Relaxed structures from a DFT study of the Σ27 (115)[1-10] symmetric tilt grain boundary in diamond-cubic Ge

They can include metastable forms and reference structures, such as a clean host or a free molecule. Learned potentials proposed many of the starting structures, and made any amorphous part.

One form of the boundary (Ge112), relaxed in r2SCAN:
112
Lattice="8.028 0 0 -2.007 10.4287 0 0 0 31.7074" pbc="T T T"
Ge 4.987 6.722 0.32
Ge 1.033 6.757 0.463
Ge 6.983 2.528 0.692
Ge 3.05 2.538 0.759
Ge 6.983 0.181 1.437
Ge 3.05 0.213 1.585
Ge -1.037 6.365 1.714
Ge 3.044 6.346 1.791
Ge 6.991 4.083 2.599
Ge 3.044 4.063 2.675
Ge -1.043 10.216 2.805
Ge 3.052 10.248 2.953
Ge -1.043 7.891 3.631
Ge 3.052 7.9 3.698
Ge 0.974 3.672 3.927
Ge 5.048 3.706 4.07
Ge 0.951 1.339 4.682
Ge 5.06 1.404 4.878
Ge 0.983 7.541 4.968
Ge 5.04 7.474 5.092
Ge 0.989 5.232 5.81
Ge 2.935 1.068 6.083
Ge 5.028 5.183 6.071
Ge 7.094 0.964 6.214
Ge 0.969 9.186 6.791
Ge 5.058 9.027 6.967
Ge 2.89 4.815 7.323
Ge -0.883 4.83 7.355
Ge -0.278 2.514 8.047
Ge 2.308 2.502 8.022
Ge 2.928 8.703 8.152
Ge -0.908 8.762 8.292
Ge -0.303 6.491 9.105
Ge 2.342 6.473 9.07
Ge 3.018 10.318 9.986
Ge 3.019 1.348 10.124
Ge 7.033 1.348 10.12
Ge -0.996 10.318 10.257
Ge 3.711 6.491 11.138
Ge 6.356 6.473 11.173
Ge 3.106 8.762 11.951
Ge -1.086 8.703 12.091
Ge 3.736 2.514 12.196
Ge 6.322 2.502 12.221
Ge 3.131 4.83 12.889
Ge 6.904 4.815 12.92
Ge 1.044 9.027 13.276
Ge 4.983 9.186 13.452
Ge 3.08 0.964 14.029
Ge 6.949 1.068 14.16
Ge 1.014 5.183 14.173
Ge 5.003 5.232 14.434
Ge 1.026 7.474 15.152
Ge 4.997 7.541 15.275
Ge 1.046 1.404 15.365
Ge 4.965 1.339 15.561
Ge 1.034 3.706 16.173
Ge 4.988 3.672 16.316
Ge -0.962 7.9 16.546
Ge 2.971 7.891 16.612
Ge -0.962 10.248 17.29
Ge 2.971 10.216 17.438
Ge 2.977 4.083 17.644
Ge 7.058 4.063 17.568
Ge -0.97 6.346 18.453
Ge 2.977 6.365 18.529
Ge 7.064 0.213 18.659
Ge 2.969 0.181 18.807
Ge 7.064 2.538 19.485
Ge 2.969 2.528 19.551
Ge 5.047 6.757 19.781
Ge 0.973 6.722 19.924
Ge 5.07 9.09 20.536
Ge 0.961 9.024 20.732
Ge 5.038 2.888 20.822
Ge 0.981 2.955 20.945
Ge 5.032 5.197 21.663
Ge 0.993 5.246 21.924
Ge 3.086 9.361 21.937
Ge -1.073 9.464 22.068
Ge 5.052 1.243 22.645
Ge 0.963 1.402 22.821
Ge 3.131 5.614 23.177
Ge 6.904 5.599 23.209
Ge 3.713 7.927 23.876
Ge 6.299 7.915 23.901
Ge 3.093 1.725 24.006
Ge 6.929 1.666 24.146
Ge 3.68 3.955 24.924
Ge 6.324 3.938 24.959
Ge 3.003 0.111 25.84
Ge -1.012 9.08 25.973
Ge 3.002 9.08 25.977
Ge 7.017 0.111 26.111
Ge 2.31 3.938 26.992
Ge -0.334 3.955 27.027
Ge 2.915 1.666 27.805
Ge 7.107 1.725 27.945
Ge 2.285 7.915 28.05
Ge -0.301 7.927 28.075
Ge 2.89 5.599 28.742
Ge -0.883 5.614 28.774
Ge 4.977 1.402 29.13
Ge 1.038 1.243 29.306
Ge 2.941 9.464 29.883
Ge 5.007 5.246 30.026
Ge -0.928 9.361 30.014
Ge 1.018 5.197 30.287
Ge 4.995 2.955 31.005
Ge 1.024 2.888 31.129
Ge 4.975 9.024 31.219
Ge 1.056 9.09 31.415

One form of the boundary (Ge112), relaxed in r2SCAN:
112
Lattice="8.028 0 0 -2.007 10.4287 0 0 0 31.7319" pbc="T T T"
Ge 5.006 6.726 0.364
Ge 1.016 6.76 0.462
Ge 3.002 2.528 0.719
Ge 7.034 2.537 0.764
Ge 2.982 0.186 1.466
Ge 7.053 0.209 1.59
Ge 3.032 6.327 1.776
Ge -1.025 6.387 1.771
Ge 3.032 4.041 2.656
Ge 7.003 4.102 2.651
Ge 2.982 10.22 2.837
Ge -0.975 10.243 2.961
Ge -0.995 7.901 3.708
Ge 3.001 7.892 3.663
Ge 0.991 3.669 3.964
Ge 5.029 3.703 4.063
Ge 5.027 1.34 4.722
Ge 0.986 1.403 4.881
Ge 4.999 7.553 5.036
Ge 1.02 7.467 5.065
Ge 1.013 5.108 5.923
Ge 5.01 5.302 5.988
Ge 3.072 1.079 6.149
Ge 6.95 0.959 6.207
Ge 1.032 9.18 6.827
Ge 4.985 9.028 6.976
Ge 7.032 4.807 7.343
Ge 3.003 4.823 7.373
Ge 3.712 2.526 8.077
Ge 6.325 2.519 8.055
Ge -0.921 8.684 8.182
Ge 2.921 8.754 8.307
Ge -0.34 6.442 9.089
Ge 2.335 6.471 9.114
Ge -0.992 10.305 10.016
Ge 7.036 1.339 10.126
Ge 3.022 1.339 10.166
Ge 3.022 10.305 10.277
Ge 3.674 6.442 11.204
Ge 6.349 6.471 11.179
Ge -1.093 8.754 11.985
Ge 3.093 8.684 12.11
Ge -0.302 2.526 12.215
Ge 2.311 2.519 12.238
Ge 3.018 4.807 12.949
Ge 7.017 4.823 12.92
Ge 0.971 9.028 13.317
Ge 5.046 9.18 13.465
Ge 2.936 0.959 14.086
Ge 7.086 1.079 14.144
Ge 0.996 5.302 14.305
Ge 5.027 5.108 14.37
Ge 5.034 7.467 15.228
Ge 0.985 7.553 15.257
Ge 5 1.403 15.412
Ge 1.013 1.34 15.57
Ge 1.015 3.703 16.23
Ge 5.005 3.669 16.328
Ge -1.013 7.892 16.63
Ge 3.019 7.901 16.585
Ge 3.039 10.243 17.332
Ge -1.032 10.22 17.456
Ge 7.046 4.041 17.637
Ge 2.989 4.102 17.642
Ge -0.982 6.327 18.516
Ge 2.989 6.387 18.522
Ge 3.039 0.209 18.703
Ge 6.996 0.186 18.827
Ge 3.02 2.537 19.529
Ge 7.016 2.528 19.574
Ge 5.03 6.76 19.83
Ge 0.992 6.726 19.929
Ge 0.994 9.089 20.588
Ge 5.035 9.026 20.747
Ge 1.022 2.876 20.902
Ge 5.001 2.962 20.931
Ge 5.008 5.321 21.789
Ge 1.011 5.127 21.854
Ge 2.949 9.349 22.015
Ge -0.929 9.47 22.073
Ge 4.989 1.249 22.693
Ge 1.036 1.4 22.842
Ge -1.011 5.622 23.209
Ge 3.018 5.605 23.239
Ge -0.304 7.91 23.921
Ge 2.309 7.902 23.943
Ge 6.942 1.744 24.048
Ge 3.1 1.674 24.173
Ge 3.686 3.958 24.98
Ge 6.361 3.987 24.955
Ge 7.013 0.124 25.882
Ge -1.015 9.09 25.992
Ge 2.999 9.09 26.032
Ge 2.999 0.124 26.143
Ge -0.328 3.958 27.045
Ge 2.347 3.987 27.07
Ge 7.114 1.674 27.851
Ge 2.928 1.744 27.976
Ge 3.71 7.91 28.104
Ge 6.323 7.902 28.081
Ge -0.996 5.605 28.786
Ge 3.003 5.622 28.815
Ge 5.05 1.4 29.183
Ge 0.975 1.249 29.331
Ge -1.065 9.349 30.01
Ge 3.085 9.47 29.952
Ge 5.025 5.127 30.171
Ge 0.994 5.321 30.236
Ge 5.036 2.876 31.123
Ge 0.987 2.962 31.094
Ge 1.021 9.026 31.278
Ge 5.008 9.089 31.436

The cleaved cell (Ge112), relaxed in r2SCAN:
112
Lattice="8.028 0 0 -2.007 10.4287 0 0 0 44.7074" pbc="T T F"
Ge 6.429 6.313 6.822
Ge 3.115 8.986 7.351
Ge 4.043 6.738 7.522
Ge 6.504 2.45 7.817
Ge -1.042 8.262 8.131
Ge 4.119 2.64 8.526
Ge 6.922 4.767 8.79
Ge 3.094 4.853 8.782
Ge 1.161 8.965 8.952
Ge 4.95 9.15 9.131
Ge 3.019 0.867 9.837
Ge 6.922 1.066 9.893
Ge 0.987 5.164 10.064
Ge 5.059 5.236 10.329
Ge 1.011 7.484 10.947
Ge 4.986 7.569 11.081
Ge 0.993 1.351 11.173
Ge 4.969 1.29 11.362
Ge 1.015 3.654 12.021
Ge 4.98 3.622 12.166
Ge -0.974 7.899 12.355
Ge 2.952 7.899 12.427
Ge -0.983 10.231 13.127
Ge 2.934 10.205 13.278
Ge 7.046 4.023 13.415
Ge 2.959 4.038 13.483
Ge -0.986 6.324 14.258
Ge 2.96 6.34 14.33
Ge 7.038 0.197 14.487
Ge 2.938 0.169 14.65
Ge 7.045 2.512 15.335
Ge 2.95 2.509 15.406
Ge 5.029 6.733 15.59
Ge 0.956 6.702 15.734
Ge 5.046 9.065 16.357
Ge 0.94 9 16.563
Ge 5.02 2.864 16.667
Ge 0.959 2.935 16.79
Ge 5.011 5.18 17.485
Ge 0.973 5.23 17.746
Ge 3.065 9.334 17.765
Ge -1.099 9.441 17.892
Ge 5.032 1.215 18.481
Ge 0.944 1.375 18.656
Ge 3.109 5.594 19
Ge 6.884 5.586 19.03
Ge 3.693 7.904 19.705
Ge 6.276 7.898 19.729
Ge 3.072 1.698 19.839
Ge 6.91 1.643 19.979
Ge 3.654 3.934 20.747
Ge 6.305 3.918 20.781
Ge 2.982 0.087 21.674
Ge -1.034 9.06 21.801
Ge 2.982 9.059 21.805
Ge 6.996 0.088 21.942
Ge -0.358 3.935 22.85
Ge 2.291 3.92 22.817
Ge 2.894 1.651 23.632
Ge 7.085 1.707 23.771
Ge -0.32 7.902 23.897
Ge 2.265 7.893 23.874
Ge -0.904 5.591 24.599
Ge 2.872 5.581 24.572
Ge 4.956 1.385 24.955
Ge 1.016 1.226 25.131
Ge 2.919 9.446 25.701
Ge -0.947 9.34 25.831
Ge 4.99 5.23 25.856
Ge 0.997 5.181 26.116
Ge 4.97 2.938 26.831
Ge 1 2.87 26.953
Ge 4.957 9.007 27.028
Ge 1.037 9.071 27.231
Ge 4.974 6.711 27.857
Ge 1.012 6.743 27.999
Ge 6.96 2.52 28.224
Ge 3.025 2.523 28.29
Ge 6.966 0.164 28.949
Ge 3.032 0.193 29.105
Ge 3.028 6.333 29.32
Ge -1.053 6.362 29.266
Ge 6.96 4.072 30.136
Ge 3.016 4.051 30.204
Ge -1.062 10.207 30.319
Ge 3.038 10.233 30.463
Ge -1.052 7.897 31.187
Ge 3.052 7.891 31.225
Ge 0.946 3.656 31.457
Ge 5.014 3.697 31.606
Ge 0.925 1.314 32.198
Ge 5.031 1.382 32.388
Ge 0.994 7.558 32.51
Ge 5.027 7.485 32.645
Ge 0.997 5.238 33.33
Ge 2.911 1.048 33.594
Ge 4.981 5.181 33.606
Ge 7.065 0.953 33.717
Ge 1.024 9.163 34.379
Ge 4.998 9.038 34.538
Ge -0.919 4.802 34.867
Ge 2.854 4.947 34.917
Ge 2.349 2.527 35.503
Ge -0.305 2.448 35.583
Ge 2.947 8.712 35.882
Ge -0.959 8.809 35.868
Ge 0.077 6.618 36.2
Ge 2.46 6.432 36.959
Ge 5.086 0.457 37.05
Ge 1.161 0.433 37.29
Ge 3.161 1.811 37.799
Ge 7.084 1.652 37.885

The cleaved cell (Ge112), relaxed in r2SCAN:
112
Lattice="8.028 0 0 -2.007 10.4287 0 0 0 44.7074" pbc="T T F"
Ge 3.139 1.199 6.657
Ge 5.406 0.31 7.002
Ge 7.824 0.953 6.971
Ge 3.624 6.484 7.415
Ge 5.976 6.835 8.147
Ge -1.224 9.169 8.344
Ge 2.994 8.713 8.484
Ge 3.829 2.46 8.722
Ge 6.441 2.34 8.811
Ge 3.172 4.877 9.34
Ge 6.964 4.819 9.381
Ge 0.887 9.091 9.716
Ge 4.904 9.127 9.994
Ge 3.087 0.96 10.587
Ge 1.056 5.145 10.664
Ge 6.973 1.009 10.814
Ge 5.031 5.142 10.932
Ge 0.966 7.469 11.585
Ge 4.983 7.463 11.786
Ge 1.074 1.372 11.95
Ge 4.958 1.286 12.144
Ge 1.037 3.693 12.696
Ge 4.996 3.625 12.853
Ge -0.973 7.847 13.059
Ge 2.922 7.849 13.079
Ge -0.959 10.19 13.841
Ge 2.954 10.146 13.989
Ge 7.063 4.029 14.097
Ge 2.977 4.05 14.169
Ge -0.984 6.308 14.978
Ge 2.947 6.339 15.025
Ge 7.056 0.159 15.189
Ge 2.962 0.115 15.363
Ge 7.06 2.49 16.004
Ge 2.966 2.481 16.071
Ge 5.021 6.725 16.286
Ge 0.959 6.683 16.447
Ge 5.062 9.047 17.068
Ge 5.032 2.84 17.341
Ge 0.954 8.972 17.287
Ge 0.975 2.903 17.465
Ge 5.013 5.155 18.17
Ge 0.982 5.196 18.439
Ge 3.081 9.314 18.472
Ge -1.085 9.418 18.603
Ge 5.044 1.2 19.168
Ge 0.956 1.357 19.345
Ge 3.117 5.565 19.695
Ge 6.89 5.554 19.718
Ge 3.706 7.875 20.4
Ge 6.288 7.865 20.424
Ge 3.084 1.681 20.529
Ge 6.921 1.626 20.667
Ge 3.666 3.911 21.446
Ge 6.313 3.896 21.478
Ge 2.996 0.061 22.358
Ge -1.019 9.033 22.489
Ge 2.995 9.033 22.494
Ge 7.009 0.061 22.624
Ge -0.348 3.911 23.548
Ge 2.303 3.893 23.516
Ge 2.909 1.619 24.32
Ge 7.097 1.677 24.458
Ge -0.308 7.879 24.585
Ge 2.275 7.867 24.56
Ge -0.892 5.571 25.297
Ge 2.881 5.559 25.267
Ge 4.971 1.352 25.645
Ge 1.029 1.2 25.819
Ge 2.933 9.409 26.388
Ge -0.934 9.314 26.517
Ge 4.999 5.207 26.551
Ge 1.009 5.166 26.817
Ge 4.987 2.913 27.514
Ge 1.018 2.851 27.636
Ge 4.972 8.97 27.714
Ge 1.047 9.046 27.918
Ge 4.986 6.676 28.56
Ge 1.018 6.724 28.711
Ge 6.979 2.491 28.901
Ge 3.043 2.505 28.971
Ge 6.975 0.138 29.62
Ge 3.04 0.174 29.781
Ge -1.046 6.32 29.982
Ge 3.037 6.332 30.034
Ge 6.992 4.014 30.834
Ge 3.035 4.038 30.882
Ge -1.056 10.164 30.981
Ge 3.046 10.22 31.131
Ge -1.071 7.879 31.886
Ge 3.066 7.901 31.942
Ge 0.993 3.593 32.156
Ge 5.02 3.695 32.292
Ge 0.942 1.234 32.886
Ge 5.035 1.361 33.056
Ge 0.984 7.514 33.173
Ge 5.028 7.533 33.406
Ge 1.008 5.197 33.998
Ge 2.933 1.007 34.296
Ge 5.033 5.198 34.285
Ge 7.054 1.019 34.383
Ge 1.038 8.982 35.162
Ge 4.971 9.148 35.288
Ge 2.909 4.834 35.543
Ge -0.874 4.898 35.566
Ge -0.268 2.51 36.221
Ge 2.289 2.469 36.156
Ge -1.011 9.332 36.657
Ge 2.304 6.93 36.799
Ge 2.994 9.263 36.817
Ge -0.18 7 36.878
Ge 1.107 1.238 38.05
